Relaxed structures: Fm-3m TiN(100) on Fm-3m HoTe(100)

2 cells of TiN(100) on 1 of HoTe(100), with [010] along [011]; the film is strained by +1.7% and +1.7% in the plane and −0.4% along its normal. The learned potential PET-MAD placed the film on the substrate, for up to three pairs of terminations. DFT then relaxed up to 6 Å on each side of the interface, with the rest of the substrate held and the rest of the film rigid, and the same atoms of each slab alone.

The interface (4 Ho, 12 N, 4 Te and 12 Ti atoms), relaxed in r2SCAN+rVV10:
32
Lattice="4.3053 0 0 0 4.3053 0 0 0 38.4" pbc="T T F"
Te 0.009 4.272 7.474
Ho 2.161 2.12 8.164
Ho 0.009 4.268 10.581
Te 2.162 2.118 11.123
Ho 2.156 2.126 14.116
Te 0.003 4.278 14.137
Te 2.149 2.13 17.125
Ho 4.301 4.284 17.657
N 4.298 4.287 20.006
N 2.145 2.134 20.292
Ti 4.297 2.134 20.337
Ti 2.145 4.287 20.336
N 4.297 2.134 22.311
N 2.145 4.287 22.311
Ti 4.298 4.287 22.34
Ti 2.144 2.135 22.365
Ti 4.297 2.135 24.405
Ti 2.144 4.287 24.405
N 4.297 4.287 24.441
N 2.144 2.135 24.465
Ti 2.144 2.135 26.535
N 4.299 2.134 26.509
N 2.146 4.287 26.509
Ti 4.296 4.287 26.535
N 2.146 2.132 28.625
Ti 4.297 2.133 28.605
Ti 2.145 4.285 28.605
N 4.299 4.285 28.625
Ti 2.147 2.132 30.589
Ti 4.3 4.284 30.589
N 4.3 2.134 30.754
N 2.148 4.287 30.754

The strained slab of Fm-3m TiN(100) alone (12 N and 12 Ti atoms), relaxed in r2SCAN+rVV10:
24
Lattice="4.3053 0 0 0 4.3053 0 0 0 24" pbc="T T F"
N 2.143 2.137 6.723
N 4.296 4.29 6.723
Ti 4.296 2.137 6.874
Ti 2.143 4.289 6.874
N 4.296 2.137 8.839
N 2.144 4.29 8.839
Ti 2.143 2.137 8.888
Ti 4.296 4.29 8.888
Ti 4.296 2.137 10.935
Ti 2.143 4.29 10.935
N 2.144 2.137 10.979
N 4.296 4.29 10.979
N 4.298 2.137 13.037
N 2.145 4.29 13.037
Ti 2.143 2.138 13.064
Ti 4.295 4.29 13.064
Ti 4.296 2.136 15.134
Ti 2.144 4.288 15.134
N 2.145 2.136 15.154
N 4.298 4.288 15.154
Ti 2.146 2.135 17.117
Ti 4.298 4.287 17.117
N 4.299 2.138 17.282
N 2.147 4.29 17.282
